Relaxed structures from a DFT study of interstitial H in amorphous In-Ga-Zn oxide (In:Ga:Zn = 2:1:1)

They can include metastable forms and reference structures, such as a clean host or a free molecule. Learned potentials proposed many of the starting structures, and made any amorphous part.

A periodic cell (Ga18HIn36O99Zn18, charge +1), relaxed in HSE06:
172
Lattice="13.0108 0 0 0 13.0108 0 0 0 13.0108" pbc="T T T"
In 12.22 0.576 0.211
O 7.334 3.346 0.22
Zn 5.208 6.324 0.234
O 8.939 6.931 0.243
O 5.804 10.428 0.219
Zn 8.036 5.173 0.27
O 11.669 6.859 0.406
Zn 4.42 3.193 0.738
O 12.87 4.094 0.728
Zn 10.476 11.053 0.687
In 1.337 10.695 0.774
Ga 7.18 1.659 0.948
O 5.357 1.342 0.966
Ga 0.201 5.883 1.101
O 6.43 7.591 1.086
Zn 1.155 2.683 1.243
Zn 2.395 7.841 1.33
O 3.226 9.776 1.274
Zn 11.092 3.45 1.437
O 4.568 4.96 1.374
O 9.602 4.751 1.459
O 0.573 8.799 1.475
O 12.336 11.196 1.829
In 3.514 0.402 1.985
O 12.986 1.092 2.046
O 2.922 2.462 1.961
In 10.234 6.8 2.055
Zn 6.006 10.665 2.104
O 1.688 6.225 2.195
O 8.248 1.693 2.429
O 9.717 11.759 2.401
O 10.398 8.867 2.587
O 1.933 11.855 2.552
Zn 12.258 9.402 2.76
Ga 0.153 12.47 2.843
In 8.621 3.699 2.938
O 12.108 6.025 2.867
In 6.999 7.759 3.041
O 4.792 12.038 2.956
Ga 5.03 4.94 3.126
O 7.61 9.888 3.078
Zn 9.357 0.4 3.178
O 6.554 3.922 3.229
H 0.299 2.364 3.433
O 10.692 3.095 3.357
O 5.228 9.325 3.399
Ga 9.409 10.217 3.368
In 3.326 10.329 3.377
O 8.589 6.442 3.47
O 0.775 3.205 3.551
O 5.407 6.62 3.821
In 0.88 7.019 3.896
O 2.687 8.283 3.876
Ga 2.588 2.796 4.048
O 3.022 0.956 4.196
O 3.841 4.146 4.293
In 12.02 4.442 4.271
O 12.955 8.761 4.514
O 12.931 12.424 4.616
Ga 4.183 7.69 4.714
Ga 6.374 9.864 4.811
Zn 6.604 3.089 4.936
In 4.795 12.915 5.004
O 8.596 3.847 5.085
O 9.912 10.588 5.142
O 9.641 0.57 5.168
Ga 8.788 5.798 5.208
Zn 1.811 12.639 5.216
O 6.449 1.215 5.276
O 3.297 11.279 5.33
O 7.595 8.611 5.391
O 0.285 5.701 5.541
O 10.585 5.868 5.509
O 6.403 11.529 5.494
In 11.342 11.994 5.826
In 10.063 2.539 5.881
O 5.023 8.966 5.869
O 2.225 3.072 6.007
O 11.967 3.181 5.983
In 7.84 12.884 6.09
Ga 0.443 9.101 6.224
O 4.03 6.574 6.254
In 3.79 4.491 6.482
O 7.567 6.111 6.477
O 5.781 3.709 6.582
Ga 11.828 6.371 6.722
In 8.877 9.503 6.748
O 2.156 8.936 6.857
O 1.256 0.035 6.991
O 4.207 0.529 6.988
O 12.519 10.536 6.966
In 0.567 4.036 7.081
In 6.03 7.463 7.069
In 3.86 10.206 7.17
O 12.777 7.78 7.366
O 8.73 11.508 7.502
O 11.246 0.119 7.612
In 2.468 1.546 7.598
In 5.492 1.94 7.7
O 9.202 2.864 7.799
O 10.124 8.273 7.825
O 2.25 5.294 7.922
O 7.175 0.69 7.975
In 7.216 4.673 7.952
In 2.86 7.307 8.004
O 11.98 5.172 8.171
O 7.383 8.653 8.234
In 0.754 11.625 8.329
O 3.779 3.022 8.406
O 0.912 2.572 8.538
O 4.589 8.515 8.454
O 5.744 5.977 8.573
O 5.415 10.999 8.644
Ga 10.028 12.246 8.647
Zn 12.406 1.361 8.847
In 11.818 8.96 8.832
Zn 8.754 7.355 8.935
O 2.712 10.924 8.864
Zn 7.089 12.06 9.038
Ga 8.233 1.873 9.066
O 8.788 5.451 9.1
O 6.619 2.988 9.182
In 10.281 4.042 9.314
Ga 6.127 9.364 9.449
O 10.751 10.811 9.54
In 2.72 4.175 9.731
O 0.326 10.098 9.713
O 9.056 0.296 9.785
Zn 12.745 5.9 9.906
O 2.165 7.817 9.942
Ga 4.194 11.739 9.908
O 0.169 12.881 9.904
O 3.321 0.39 10.126
O 11.343 2.385 10.088
Ga 2.109 9.652 10.302
O 7.602 10.64 10.278
Zn 5.512 6.524 10.377
O 11.973 7.601 10.49
O 0.945 4.599 10.643
O 8.635 2.827 10.673
O 3.745 5.638 10.793
O 9.024 8.017 10.794
O 5.753 12.59 10.817
O 11.14 4.97 11.01
O 6.014 8.359 11.008
In 9.552 10.009 11.006
O 3.775 10.331 11.1
Zn 12.24 11.352 11.069
In 6.631 3.592 11.25
In 1.675 0.327 11.36
Ga 2.593 6.855 11.503
In 12.487 3.416 11.62
In 9.62 1.255 11.657
O 4.67 2.949 11.745
In 10.37 6.71 11.723
In 4.639 0.916 11.904
O 6.572 5.605 11.855
O 1.504 9.503 12.047
In 7.116 11.629 12.134
O 11.322 9.883 12.226
O 10.715 12.528 12.243
O 0.754 1.902 12.349
In 12.819 8.385 12.415
In 7.516 8.328 12.507
O 0.479 12.069 12.483
O 1.15 6.687 12.593
O 7.869 0.48 12.696
O 3.79 7.684 12.749
Ga 4.257 9.535 12.702
O 8.563 10.219 12.839
O 10.97 2.256 12.926
O 3.106 0.023 12.967

A periodic cell (Ga18HIn36O99Zn18, charge -1), relaxed in r2SCAN:
172
Lattice="13.0108 0 0 0 13.0108 0 0 0 13.0108" pbc="T T T"
Zn 5.097 6.185 0.066
In 12.242 0.585 0.167
O 5.955 9.963 0.165
O 7.303 3.474 0.252
O 8.992 7.073 0.257
Zn 7.842 5.413 0.406
O 11.682 6.844 0.428
Zn 4.287 3.193 0.666
O 12.832 4.08 0.75
In 1.357 10.701 0.746
Zn 10.511 11.042 0.689
O 5.345 1.425 0.878
Ga 7.177 1.732 0.887
Ga 0.215 5.863 1.091
O 6.571 7.095 1.052
O 3.261 9.85 1.237
O 4.444 4.943 1.34
H 6.897 12.121 1.284
Zn 11.036 3.469 1.437
O 9.567 4.803 1.422
Zn 2.478 7.892 1.497
O 0.632 8.783 1.468
Zn 0.997 2.74 1.649
O 2.888 2.415 1.814
O 12.354 11.156 1.807
In 3.469 0.429 1.925
O 12.876 1.074 2.043
Zn 6.176 10.837 2.035
In 10.26 6.795 2.077
O 1.709 6.223 2.165
O 8.222 1.721 2.399
O 9.785 11.764 2.432
O 1.913 11.894 2.525
O 10.488 8.852 2.587
Zn 12.337 9.387 2.764
Ga 0.116 12.474 2.832
In 8.582 3.752 2.904
O 12.124 5.973 2.896
In 6.957 7.72 2.98
O 4.739 12.107 2.953
Zn 9.318 0.408 3.128
Ga 4.952 4.926 3.083
O 7.706 9.778 3.065
O 6.506 3.943 3.189
O 5.308 9.415 3.227
Ga 9.477 10.187 3.348
In 3.386 10.391 3.335
O 10.639 3.104 3.383
O 0.927 3.418 3.51
O 8.585 6.441 3.488
O 2.701 8.293 3.735
O 5.34 6.623 3.78
In 0.858 6.924 3.903
O 2.98 1.007 4.218
Ga 2.504 2.842 4.205
In 12.192 4.276 4.243
O 3.876 4.113 4.349
O 12.966 8.7 4.513
O 12.93 12.346 4.612
Ga 4.112 7.665 4.696
Ga 6.39 9.866 4.718
Zn 6.559 3.124 4.896
In 4.762 12.95 4.979
O 9.626 0.557 5.142
O 8.536 3.855 5.069
O 9.93 10.529 5.132
Ga 8.808 5.79 5.218
Zn 1.788 12.697 5.194
O 3.271 11.301 5.31
O 6.417 1.264 5.369
O 6.405 11.54 5.405
O 10.592 5.804 5.547
O 7.518 8.597 5.451
O 0.315 5.661 5.599
O 4.966 8.998 5.741
In 10.067 2.573 5.796
In 11.304 11.995 5.807
O 12.007 3.115 6.031
O 2.242 3.047 6.127
In 7.832 12.865 6.103
O 3.975 6.584 6.225
Ga 0.433 9.072 6.221
O 7.587 6.131 6.487
O 5.8 3.73 6.572
In 3.807 4.492 6.562
Ga 11.844 6.329 6.732
In 8.885 9.482 6.742
O 2.162 8.941 6.823
O 1.253 0.031 6.986
O 4.213 0.459 7.012
In 6.048 7.523 7.006
O 12.475 10.493 6.954
In 3.869 10.241 7.131
In 0.592 3.999 7.182
O 12.809 7.741 7.383
O 8.778 11.49 7.461
O 11.267 0.1 7.616
In 5.526 1.913 7.627
In 2.505 1.462 7.752
O 9.205 2.881 7.754
O 10.131 8.208 7.792
In 7.216 4.678 7.942
O 7.18 0.648 8.004
O 2.306 5.268 8.018
In 2.867 7.306 7.995
O 12 5.15 8.215
O 7.402 8.671 8.249
In 0.729 11.591 8.29
O 3.836 2.993 8.435
O 4.611 8.553 8.378
O 5.657 5.963 8.478
O 0.917 2.503 8.623
O 5.449 11.033 8.646
Ga 10.032 12.225 8.634
Zn 12.386 1.331 8.845
In 11.801 8.927 8.831
Zn 8.752 7.357 8.945
O 2.714 10.92 8.851
Ga 8.25 1.889 9.03
O 8.773 5.461 9.121
O 6.625 2.97 9.163
Zn 7.078 12.151 9.248
In 10.292 4.043 9.317
Ga 6.159 9.408 9.459
O 10.741 10.782 9.53
O 0.329 10.065 9.696
O 9.061 0.298 9.755
In 2.867 4.127 9.864
O 2.197 7.809 9.938
Ga 4.202 11.728 9.904
O 0.157 12.838 9.88
O 3.331 0.407 10.02
Zn 12.799 5.888 9.963
O 11.331 2.346 10.106
Zn 5.532 6.529 10.283
Ga 2.111 9.647 10.285
O 7.579 10.658 10.386
O 11.972 7.577 10.487
O 8.685 2.891 10.61
O 1.002 4.556 10.627
O 9.01 8.026 10.78
O 3.798 5.678 10.9
O 5.998 8.31 10.94
O 5.746 12.525 10.901
O 11.176 4.963 11.018
In 9.539 10.021 11.041
Zn 12.236 11.342 11.05
O 3.789 10.307 11.081
In 6.694 3.604 11.245
In 1.69 0.317 11.316
Ga 2.568 6.876 11.534
In 9.685 1.299 11.592
O 4.604 3.017 11.617
In 12.534 3.407 11.645
O 6.563 5.622 11.747
In 10.35 6.697 11.732
In 4.655 0.968 11.857
O 1.539 9.451 12.033
O 11.361 9.879 12.212
O 10.72 12.518 12.208
O 0.745 1.856 12.292
In 12.825 8.364 12.425
In 7.13 11.672 12.386
O 0.493 12.04 12.442
O 7.85 0.685 12.51
O 1.069 6.602 12.503
In 7.432 8.374 12.546
Ga 4.253 9.477 12.675
O 3.747 7.656 12.822
O 10.964 2.277 12.935
O 8.656 10.252 12.914
O 3.158 12.949 12.874

A periodic cell (Ga18HIn36O99Zn18, charge -1), relaxed in HSE06:
172
Lattice="13.0108 0 0 0 13.0108 0 0 0 13.0108" pbc="T T T"
In 12.25 0.605 0.142
Zn 5.104 6.181 0.097
O 5.961 9.938 0.173
O 7.335 3.444 0.274
O 8.995 7.061 0.251
Zn 7.846 5.4 0.414
O 11.68 6.861 0.427
Zn 4.336 3.156 0.71
O 12.827 4.091 0.723
In 1.363 10.705 0.746
Zn 10.515 11.052 0.691
O 5.361 1.382 0.943
Ga 7.186 1.704 0.909
O 6.582 7.105 1.046
Ga 0.205 5.871 1.08
O 3.259 9.835 1.234
H 6.905 12.111 1.28
Zn 11.021 3.488 1.4
O 4.473 4.919 1.356
O 9.55 4.814 1.453
Zn 2.457 7.894 1.477
O 0.626 8.798 1.453
Zn 0.997 2.74 1.623
O 12.356 11.158 1.805
O 2.901 2.415 1.901
In 3.473 0.416 1.969
O 12.901 1.06 2.007
Zn 6.174 10.824 2.044
In 10.248 6.802 2.082
O 1.685 6.237 2.165
O 8.23 1.697 2.416
O 9.779 11.744 2.449
O 1.913 11.87 2.543
O 10.489 8.843 2.613
Zn 12.335 9.39 2.759
Ga 0.118 12.472 2.819
In 8.595 3.713 2.908
O 12.111 5.975 2.883
In 6.949 7.731 2.964
O 4.732 12.087 2.978
Ga 4.991 4.931 3.09
O 7.709 9.765 3.1
Zn 9.319 0.386 3.164
O 6.538 3.953 3.221
O 10.651 3.098 3.342
O 5.315 9.408 3.251
In 3.394 10.375 3.341
Ga 9.481 10.176 3.376
O 0.924 3.424 3.479
O 8.573 6.487 3.487
O 2.708 8.294 3.742
O 5.344 6.638 3.762
In 0.84 6.933 3.89
Ga 2.532 2.838 4.094
O 2.991 0.995 4.233
In 12.189 4.264 4.192
O 3.889 4.112 4.321
O 12.995 8.71 4.51
O 12.914 12.372 4.597
Ga 4.125 7.672 4.692
Ga 6.398 9.869 4.739
Zn 6.576 3.115 4.925
In 4.772 12.945 4.994
O 8.562 3.854 5.062
O 9.611 0.566 5.172
Ga 8.78 5.803 5.202
O 9.952 10.538 5.155
Zn 1.789 12.655 5.174
O 3.288 11.286 5.323
O 6.426 1.25 5.359
O 6.415 11.547 5.412
O 10.551 5.872 5.538
O 7.529 8.631 5.504
O 0.281 5.672 5.563
In 10.059 2.569 5.809
O 4.972 8.994 5.752
In 11.33 11.989 5.823
O 11.981 3.146 5.983
O 2.224 3.089 6.053
In 7.817 12.88 6.132
O 3.983 6.583 6.21
Ga 0.442 9.071 6.225
O 7.512 6.1 6.435
In 3.794 4.502 6.492
O 5.765 3.714 6.587
Ga 11.822 6.341 6.704
O 2.163 8.924 6.838
In 8.888 9.515 6.769
O 1.266 0.016 6.971
O 4.203 0.511 6.996
In 6.062 7.544 7.011
O 12.523 10.513 6.953
In 0.561 4.029 7.109
In 3.863 10.224 7.142
O 12.767 7.756 7.364
O 8.77 11.512 7.476
O 11.28 0.084 7.621
In 2.467 1.533 7.591
In 5.496 1.931 7.684
O 9.233 2.843 7.761
O 10.123 8.272 7.833
In 7.166 4.705 7.943
O 2.284 5.291 7.947
O 7.148 0.659 8.031
In 2.902 7.306 7.99
O 11.978 5.155 8.175
O 7.403 8.665 8.265
In 0.759 11.607 8.304
O 3.784 2.991 8.427
O 4.614 8.562 8.373
O 0.908 2.541 8.537
O 5.651 6.003 8.482
Ga 10.036 12.233 8.643
O 5.452 11.024 8.679
In 11.813 8.945 8.835
Zn 12.405 1.344 8.855
O 2.725 10.911 8.862
Ga 8.243 1.894 9.027
O 8.771 5.455 9.05
Zn 8.763 7.363 8.957
O 6.628 2.999 9.162
In 10.271 4.043 9.304
Zn 7.077 12.148 9.274
Ga 6.175 9.401 9.475
O 10.746 10.798 9.546
O 0.338 10.074 9.687
O 9.062 0.308 9.754
In 2.758 4.162 9.755
Zn 12.741 5.894 9.918
O 2.213 7.805 9.93
Ga 4.213 11.702 9.941
O 0.193 12.856 9.881
O 3.374 0.364 10.123
O 11.336 2.375 10.086
Zn 5.511 6.5 10.308
Ga 2.114 9.636 10.286
O 7.599 10.644 10.393
O 11.97 7.593 10.487
O 8.671 2.874 10.614
O 0.948 4.573 10.596
O 3.747 5.629 10.847
O 9.023 8.02 10.793
O 6.014 8.29 10.944
O 11.139 4.975 11
In 9.551 10.008 11.037
O 5.766 12.483 10.959
O 3.788 10.279 11.097
Zn 12.253 11.343 11.054
In 1.707 0.325 11.34
In 6.699 3.571 11.278
Ga 2.563 6.849 11.517
In 9.667 1.291 11.6
In 12.51 3.419 11.626
O 4.696 2.941 11.699
In 10.363 6.71 11.745
O 6.542 5.584 11.76
In 4.673 0.911 11.916
O 1.52 9.47 12.027
O 11.363 9.882 12.206
O 10.731 12.536 12.219
O 0.739 1.875 12.265
In 12.828 8.373 12.422
In 7.148 11.645 12.405
O 0.504 12.053 12.449
O 7.866 0.659 12.537
O 1.074 6.619 12.508
In 7.443 8.365 12.54
Ga 4.263 9.452 12.683
O 3.747 7.632 12.8
O 10.964 2.285 12.905
O 8.662 10.231 12.903
O 3.14 12.973 12.94

A periodic cell (Ga18HIn36O99Zn18, charge -1), relaxed in r2SCAN:
172
Lattice="13.0108 0 0 0 13.0108 0 0 0 13.0108" pbc="T T T"
In 12.255 0.551 0.193
O 5.853 10.446 0.185
O 7.335 3.333 0.254
Zn 5.206 6.306 0.263
O 8.859 6.828 0.367
Zn 8.036 5.077 0.502
O 11.631 6.857 0.493
Zn 10.449 10.997 0.623
O 12.754 4.067 0.735
In 1.397 10.684 0.715
Zn 4.381 3.191 0.758
O 5.376 1.333 0.972
Ga 7.215 1.618 0.972
Ga 0.166 5.832 1.084
O 6.313 7.709 1.087
O 3.294 9.758 1.243
Zn 10.948 3.402 1.386
O 4.753 4.909 1.461
Zn 2.443 7.866 1.502
O 0.612 8.777 1.488
Zn 0.995 2.739 1.579
O 9.538 4.678 1.745
O 12.393 11.156 1.725
In 3.463 0.434 1.95
O 2.918 2.477 1.914
O 12.989 1.026 2.035
In 10.207 6.795 2.15
Zn 6.044 10.76 2.071
O 1.625 6.213 2.193
O 9.836 11.846 2.344
O 8.227 1.574 2.46
O 10.426 8.938 2.484
O 1.96 11.839 2.487
Zn 12.291 9.42 2.746
Ga 0.166 12.412 2.805
O 12.002 5.865 2.945
O 4.747 12.047 2.903
In 6.945 7.899 3.035
Zn 9.826 0.627 3.076
O 7.655 10.04 3.112
O 10.7 2.554 3.189
Ga 5.14 4.938 3.237
In 8.682 3.48 3.277
In 3.344 10.343 3.331
Ga 9.485 10.316 3.322
O 0.88 3.479 3.442
O 5.294 9.422 3.404
O 8.581 6.724 3.506
O 6.704 4.025 3.558
O 5.378 6.686 3.809
O 2.675 8.279 3.77
In 0.699 6.865 3.904
Ga 2.499 2.858 4.045
In 12.007 4.029 4.146
O 2.849 0.971 4.174
O 3.931 4.069 4.34
H 5.641 1.382 4.353
O 12.914 8.681 4.52
O 13.007 12.089 4.558
Ga 4.133 7.72 4.706
Ga 6.415 9.999 4.849
Zn 6.287 2.773 4.948
O 9.702 4.441 4.945
In 4.679 12.95 4.942
O 10.003 0.357 5.095
O 10.044 10.44 5.113
Ga 8.854 6.101 5.23
Zn 1.766 12.616 5.163
O 3.293 11.286 5.311
O 8.039 2.003 5.352
O 6.457 11.758 5.4
O 7.538 8.664 5.451
O 12.923 5.656 5.569
O 5.003 9.015 5.842
In 11.399 11.968 5.831
In 9.996 2.453 5.998
O 11.968 2.981 5.996
O 2.142 3.142 5.997
In 8.058 12.977 5.951
O 10.098 7.157 6.112
O 3.974 6.575 6.224
Ga 0.399 9.076 6.225
O 7.368 5.917 6.267
In 3.785 4.468 6.52
O 5.692 3.477 6.643
In 9.126 9.261 6.646
Ga 11.65 6.46 6.757
O 2.127 8.916 6.822
O 1.171 0.036 6.923
O 4.143 0.552 6.937
In 6.005 7.41 7.004
O 12.512 10.512 7.028
In 0.432 4.084 7.067
In 3.829 10.198 7.159
O 12.73 7.791 7.431
O 8.784 11.498 7.419
In 2.351 1.588 7.494
O 11.244 0.191 7.627
O 7.117 0.661 7.865
O 9.086 2.932 7.869
In 7.166 4.573 7.864
O 2.159 5.302 7.893
In 5.337 1.832 7.983
In 2.819 7.291 8.015
O 11.796 5.188 8.159
O 7.306 8.514 8.239
In 0.768 11.661 8.346
O 3.661 3.017 8.428
O 4.544 8.481 8.439
O 0.846 2.622 8.529
O 5.644 5.872 8.513
O 9.951 8.723 8.464
O 5.411 10.967 8.582
Ga 10.028 12.27 8.616
Zn 12.357 1.393 8.832
Zn 7.176 11.897 8.754
In 11.918 9.009 8.937
O 2.729 10.944 8.853
Zn 8.656 7.333 9.032
Ga 8.139 1.83 9.066
O 8.663 5.455 9.068
O 6.544 2.93 9.268
In 10.151 4.034 9.397
Ga 6.084 9.304 9.427
O 10.849 10.997 9.631
In 2.585 4.174 9.725
O 8.978 0.278 9.75
O 0.387 10.158 9.781
Zn 12.612 5.888 9.909
O 2.13 7.826 9.947
Ga 4.238 11.748 9.893
O 0.218 12.966 9.87
O 3.388 0.425 10.068
O 11.274 2.357 10.103
O 7.586 10.574 10.159
Zn 5.453 6.47 10.336
Ga 2.148 9.661 10.326
O 11.929 7.577 10.549
O 0.81 4.596 10.607
O 8.606 2.836 10.673
O 3.657 5.635 10.761
In 9.547 9.89 10.809
O 5.775 12.591 10.767
O 8.902 7.908 10.92
O 5.909 8.35 11.027
O 11.05 4.948 11.071
O 3.802 10.332 11.096
Zn 12.202 11.413 11.09
In 1.72 0.382 11.324
In 6.626 3.632 11.302
Ga 2.539 6.867 11.535
In 9.627 1.227 11.605
In 12.446 3.377 11.647
O 4.652 2.964 11.778
In 10.322 6.687 11.836
In 4.704 0.911 11.921
O 6.508 5.648 11.859
In 7.168 11.616 12.025
O 1.558 9.399 12.062
O 11.297 9.829 12.168
O 10.738 12.519 12.226
O 0.743 1.895 12.34
O 0.534 12.044 12.403
O 1.053 6.596 12.545
In 7.487 8.306 12.525
In 12.807 8.371 12.46
O 7.852 0.493 12.633
Ga 4.339 9.461 12.676
O 8.606 10.204 12.719
O 3.754 7.621 12.794
O 10.937 2.222 12.902
O 3.135 12.996 12.918

A periodic cell (Ga18HIn36O99Zn18, charge -1), relaxed in HSE06:
172
Lattice="13.0108 0 0 0 13.0108 0 0 0 13.0108" pbc="T T T"
In 12.257 0.578 0.163
O 7.348 3.302 0.246
O 5.832 10.456 0.209
Zn 5.205 6.319 0.277
O 8.894 6.836 0.327
Zn 8.013 5.091 0.442
O 11.651 6.86 0.497
Zn 10.49 11.025 0.65
O 12.762 4.069 0.707
In 1.381 10.695 0.73
Zn 4.389 3.181 0.764
O 5.372 1.313 0.975
Ga 7.207 1.6 0.972
Ga 0.183 5.831 1.024
O 6.365 7.685 1.079
Zn 10.935 3.42 1.34
O 3.272 9.796 1.258
O 4.764 4.904 1.462
O 0.607 8.794 1.466
Zn 0.988 2.741 1.586
Zn 2.43 7.905 1.597
O 9.509 4.686 1.693
O 12.397 11.153 1.759
O 2.913 2.472 1.917
In 3.457 0.436 1.964
O 12.979 1.027 2.003
In 10.188 6.788 2.133
Zn 6.055 10.78 2.091
O 1.561 6.233 2.209
O 9.838 11.843 2.362
O 8.194 1.581 2.48
O 10.433 8.917 2.508
O 1.954 11.85 2.502
Zn 12.298 9.404 2.752
Ga 0.166 12.433 2.804
O 4.739 12.063 2.917
O 11.923 5.816 2.972
In 6.94 7.913 3.03
Zn 9.78 0.624 3.107
O 10.675 2.568 3.142
O 7.665 10.034 3.117
In 8.661 3.505 3.207
Ga 5.142 4.947 3.237
Ga 9.491 10.306 3.321
In 3.361 10.369 3.345
O 0.871 3.473 3.449
O 5.31 9.44 3.412
O 8.564 6.725 3.488
O 6.7 4.035 3.57
O 2.716 8.32 3.737
O 5.372 6.702 3.787
In 0.589 6.792 3.906
Ga 2.499 2.861 4.037
In 11.983 3.977 4.124
O 2.848 0.982 4.178
H 5.607 1.398 4.333
O 3.912 4.093 4.326
O 12.95 8.648 4.516
O 12.994 12.168 4.561
Ga 4.14 7.735 4.701
O 9.617 4.402 4.915
Ga 6.419 10.008 4.86
Zn 6.295 2.782 4.961
In 4.682 12.967 4.953
O 9.986 0.362 5.125
O 10.064 10.44 5.109
Ga 8.83 6.082 5.206
Zn 1.771 12.619 5.171
O 3.312 11.295 5.326
O 7.991 1.954 5.419
O 6.458 11.768 5.394
O 7.545 8.682 5.455
O 12.908 5.633 5.58
O 5.011 9.021 5.845
In 11.401 11.972 5.826
In 9.937 2.475 5.98
O 11.909 2.998 5.979
O 2.141 3.164 5.992
In 8.048 12.961 5.996
O 10.107 7.119 6.053
O 3.988 6.586 6.214
Ga 0.414 9.057 6.225
O 7.366 5.938 6.28
In 3.771 4.489 6.49
O 5.669 3.517 6.646
In 9.16 9.231 6.6
Ga 11.64 6.457 6.758
O 2.142 8.899 6.82
O 1.232 0.023 6.948
O 4.161 0.613 6.923
In 0.406 4.069 7.049
In 6.009 7.425 7.013
O 12.549 10.513 6.996
In 3.83 10.189 7.167
O 12.721 7.789 7.423
O 8.777 11.499 7.429
In 2.358 1.613 7.477
O 11.288 0.108 7.647
O 7.094 0.662 7.915
O 9.104 2.922 7.876
In 7.152 4.607 7.878
O 2.184 5.315 7.883
In 5.345 1.877 7.977
In 2.843 7.295 8.011
O 11.798 5.189 8.151
O 7.31 8.512 8.243
In 0.768 11.655 8.341
O 4.551 8.487 8.429
O 9.989 8.671 8.374
O 0.818 2.609 8.473
O 3.645 3.002 8.464
O 5.646 5.897 8.522
O 5.412 10.958 8.607
Ga 10.033 12.237 8.622
Zn 12.358 1.373 8.835
Zn 7.176 11.895 8.783
In 11.911 8.999 8.934
O 2.73 10.929 8.859
Zn 8.674 7.347 9.031
Ga 8.147 1.83 9.061
O 8.675 5.456 9.051
O 6.559 2.966 9.255
In 10.147 4.034 9.394
Ga 6.1 9.297 9.429
O 10.83 10.948 9.641
O 9.011 0.283 9.742
In 2.606 4.22 9.715
O 0.383 10.143 9.759
Zn 12.616 5.882 9.894
O 2.168 7.828 9.949
Ga 4.241 11.729 9.915
O 0.223 12.94 9.877
O 3.383 0.386 10.114
O 11.282 2.379 10.079
O 7.6 10.581 10.188
Ga 2.148 9.659 10.318
Zn 5.476 6.458 10.354
O 0.818 4.578 10.576
O 11.951 7.582 10.55
O 8.597 2.807 10.676
O 3.669 5.638 10.794
O 5.763 12.574 10.812
O 8.955 7.933 10.909
In 9.553 9.917 10.878
O 5.962 8.323 11.012
O 11.053 4.956 11.058
O 3.809 10.309 11.101
Zn 12.214 11.401 11.085
In 1.713 0.363 11.333
In 6.625 3.594 11.309
Ga 2.569 6.897 11.549
In 9.609 1.209 11.612
In 12.449 3.374 11.611
O 4.675 2.93 11.787
In 10.358 6.7 11.826
In 4.681 0.889 11.941
O 6.525 5.606 11.879
In 7.151 11.598 12.047
O 1.55 9.43 12.055
O 11.308 9.833 12.194
O 10.745 12.523 12.23
O 0.731 1.891 12.297
O 0.523 12.049 12.422
O 1.064 6.603 12.518
In 7.51 8.293 12.51
In 12.824 8.38 12.457
O 7.867 0.456 12.661
Ga 4.307 9.494 12.712
O 8.583 10.19 12.744
O 3.763 7.648 12.82
O 10.934 2.227 12.864
O 3.113 13.009 12.944
